Relaxed structures: Mn2Pt10AsP

In Mn2Pt10AsP, the spins of the Mn atoms were started parallel, alternating in sign from one plane of Mn to the next, or absent. Indices refer to the conventional cell of the ordered crystal (I4/mmm). On the tetragonal axes of the simpler crystal in which As and P aren't told apart, (101) is of the type {111}. The atoms, the lattice and the sizes of the moments relaxed in each state.

Mn2Pt10AsP (I4/mmm), spins ferromagnetic, relaxed in r2SCAN:
{"group": "I4/mmm", "cell": {"a": 5.566, "c": 13.987}, "sites": [["As", "2b", 0, 0, 0.5], ["Mn", "4d", 0, 0.5, 0.25], ["P", "2a", 0, 0, 0], ["Pt", "4e", 0, 0, 0.2516], ["Pt", "16m", 0.2465, 0.2465, 0.1076]]}

Mn2Pt10AsP (I4/mmm), spins ferromagnetic, relaxed in PBEsol:
{"group": "I4/mmm", "cell": {"a": 5.54, "c": 13.817}, "sites": [["As", "2b", 0, 0, 0.5], ["Mn", "4d", 0, 0.5, 0.25], ["P", "2a", 0, 0, 0], ["Pt", "4e", 0, 0, 0.2517], ["Pt", "16m", 0.2465, 0.2465, 0.1084]]}

Mn2Pt10AsP (I4/mmm), spins ferromagnetic, relaxed in HSE06:
{"group": "I4/mmm", "cell": {"a": 5.554, "c": 14.011}, "sites": [["As", "2b", 0, 0, 0.5], ["Mn", "4d", 0, 0.5, 0.25], ["P", "2a", 0, 0, 0], ["Pt", "4e", 0, 0, 0.2516], ["Pt", "16m", 0.2466, 0.2466, 0.106]]}

Mn2Pt10AsP (I4/mmm), spins ferromagnetic, relaxed in HISS:
{"group": "I4/mmm", "cell": {"a": 5.538, "c": 13.991}, "sites": [["As", "2b", 0, 0, 0.5], ["Mn", "4d", 0, 0.5, 0.25], ["P", "2a", 0, 0, 0], ["Pt", "4e", 0, 0, 0.2515], ["Pt", "16m", 0.2466, 0.2466, 0.1054]]}

Mn2Pt10AsP (I4/mmm), spins alternating (101) planes, relaxed in r2SCAN:
{"group": "I4/mmm", "cell": {"a": 5.563, "c": 14.026}, "sites": [["As", "2b", 0, 0, 0.5], ["Mn", "4d", 0, 0.5, 0.25], ["P", "2a", 0, 0, 0], ["Pt", "4e", 0, 0, 0.2517], ["Pt", "16m", 0.2465, 0.2465, 0.1074]]}

Mn2Pt10AsP (I4/mmm), spins alternating (101) planes, relaxed in PBEsol:
{"group": "I4/mmm", "cell": {"a": 5.535, "c": 13.859}, "sites": [["As", "2b", 0, 0, 0.5], ["Mn", "4d", 0, 0.5, 0.25], ["P", "2a", 0, 0, 0], ["Pt", "4e", 0, 0, 0.2517], ["Pt", "16m", 0.2466, 0.2466, 0.1082]]}

Mn2Pt10AsP (I4/mmm), spins alternating (101) planes, relaxed in HSE06:
{"group": "I4/mmm", "cell": {"a": 5.549, "c": 14.053}, "sites": [["As", "2a", 0, 0, 0], ["Mn", "4d", 0, 0.5, 0.25], ["P", "2b", 0, 0, 0.5], ["Pt", "4e", 0, 0, 0.2484], ["Pt", "16m", 0.2466, 0.2466, 0.3942]]}

Mn2Pt10AsP (I4/mmm), spins alternating (101) planes, relaxed in HISS:
{"group": "I4/mmm", "cell": {"a": 5.533, "c": 14.025}, "sites": [["As", "2b", 0, 0, 0.5], ["Mn", "4d", 0, 0.5, 0.25], ["P", "2a", 0, 0, 0], ["Pt", "4e", 0, 0, 0.2515], ["Pt", "16m", 0.2466, 0.2466, 0.1052]]}

Mn2Pt10AsP (I4/mmm), no spin, relaxed in r2SCAN:
{"group": "I4/mmm", "cell": {"a": 5.487, "c": 14.038}, "sites": [["As", "2b", 0, 0, 0.5], ["Mn", "4d", 0, 0.5, 0.25], ["P", "2a", 0, 0, 0], ["Pt", "4e", 0, 0, 0.2515], ["Pt", "16m", 0.2469, 0.2469, 0.1117]]}

Mn2Pt10AsP (I4/mmm), no spin, relaxed in PBEsol:
{"group": "I4/mmm", "cell": {"a": 5.447, "c": 14.035}, "sites": [["As", "2b", 0, 0, 0.5], ["Mn", "4d", 0, 0.5, 0.25], ["P", "2a", 0, 0, 0], ["Pt", "4e", 0, 0, 0.2516], ["Pt", "16m", 0.247, 0.247, 0.1128]]}

Mn2Pt10AsP (I4/mmm), no spin, relaxed in HSE06:
{"group": "I4/mmm", "cell": {"a": 5.523, "c": 13.804}, "sites": [["As", "2b", 0, 0, 0.5], ["Mn", "4d", 0, 0.5, 0.25], ["P", "2a", 0, 0, 0], ["Pt", "4e", 0, 0, 0.2515], ["Pt", "16m", 0.2468, 0.2468, 0.109]]}

Mn2Pt10AsP (I4/mmm), no spin, relaxed in HISS:
{"group": "I4/mmm", "cell": {"a": 5.508, "c": 13.764}, "sites": [["As", "2b", 0, 0, 0.5], ["Mn", "4d", 0, 0.5, 0.25], ["P", "2a", 0, 0, 0], ["Pt", "4e", 0, 0, 0.2515], ["Pt", "16m", 0.2469, 0.2469, 0.1083]]}
